Relaxed crystal structures

Sc2Ni6B (P4/mmm), relaxed in r2SCAN:
{"group": "P4/mmm", "cell": {"a": 5.254, "c": 3.857}, "sites": [["Sc", "2e", 0, 0.5, 0.5], ["Ni", "4j", 0.2633, 0.2633, 0], ["Ni", "1b", 0, 0, 0.5], ["Ni", "1d", 0.5, 0.5, 0.5], ["B", "1a", 0, 0, 0]]}

MgNi3B2 (P6222), relaxed in r2SCAN:
{"group": "P6_222", "cell": {"a": 4.843, "c": 8.692}, "sites": [["Mg", "3a", 0, 0, 0], ["Ni", "6f", 0.5, 0, 0.2077], ["Ni", "3d", 0.5, 0, 0.5], ["B", "6i", 0.3868, 0.7736, 0]]}

Mg2Ni6B (P4/mmm), relaxed in r2SCAN:
{"group": "P4/mmm", "cell": {"a": 5.153, "c": 3.813}, "sites": [["Mg", "2e", 0, 0.5, 0.5], ["Ni", "4j", 0.2645, 0.2645, 0], ["Ni", "1b", 0, 0, 0.5], ["Ni", "1d", 0.5, 0.5, 0.5], ["B", "1a", 0, 0, 0]]}

Li2Ni6B (P4/mmm), relaxed in r2SCAN:
{"group": "P4/mmm", "cell": {"a": 5.042, "c": 3.745}, "sites": [["Li", "2e", 0, 0.5, 0.5], ["Ni", "4j", 0.2673, 0.2673, 0], ["Ni", "1b", 0, 0, 0.5], ["Ni", "1d", 0.5, 0.5, 0.5], ["B", "1a", 0, 0, 0]]}

LiMg2Ni5B (I4mm), relaxed in r2SCAN:
{"group": "I4mm", "cell": {"a": 5.21, "c": 7.6}, "sites": [["Mg", "4b", 0, 0.5, 0.25], ["Ni", "8c", 0.2594, 0.2594, -0.0002], ["Ni", "2a", 0, 0, 0.7245], ["Li", "2a", 0, 0, 0.2596], ["B", "2a", 0, 0, 0.9767]]}

Mg2Ni5CuB (I4/mmm), relaxed in r2SCAN:
{"group": "I4/mmm", "cell": {"a": 5.21, "c": 15.072}, "sites": [["Mg", "4c", 0, 0.5, 0], ["Mg", "4d", 0, 0.5, 0.25], ["Ni", "16m", 0.261, 0.261, 0.1235], ["Ni", "2a", 0, 0, 0], ["Ni", "2b", 0, 0, 0.5], ["Cu", "4e", 0, 0, 0.2602], ["B", "4e", 0, 0, 0.1282]]}

Mg2Ni5ZnB (I4/mmm), relaxed in r2SCAN:
{"group": "I4/mmm", "cell": {"a": 5.276, "c": 15.01}, "sites": [["Mg", "4c", 0, 0.5, 0], ["Mg", "4d", 0, 0.5, 0.25], ["Ni", "16m", 0.2582, 0.2582, 0.1229], ["Zn", "2a", 0, 0, 0], ["Zn", "2b", 0, 0, 0.5], ["Ni", "4e", 0, 0, 0.2654], ["B", "4e", 0, 0, 0.1402]]}
